Relaxed crystal structures

Ra2Sc2O5 (P4/mmm), relaxed in r2SCAN:
{"group": "P4/mmm", "cell": {"a": 4.182, "c": 8.459}, "sites": [["Ra", "1a", 0, 0, 0], ["Ra", "1b", 0, 0, 0.5], ["Sc", "2h", 0.5, 0.5, 0.2335], ["O", "1c", 0.5, 0.5, 0], ["O", "4i", 0, 0.5, 0.2734]]}
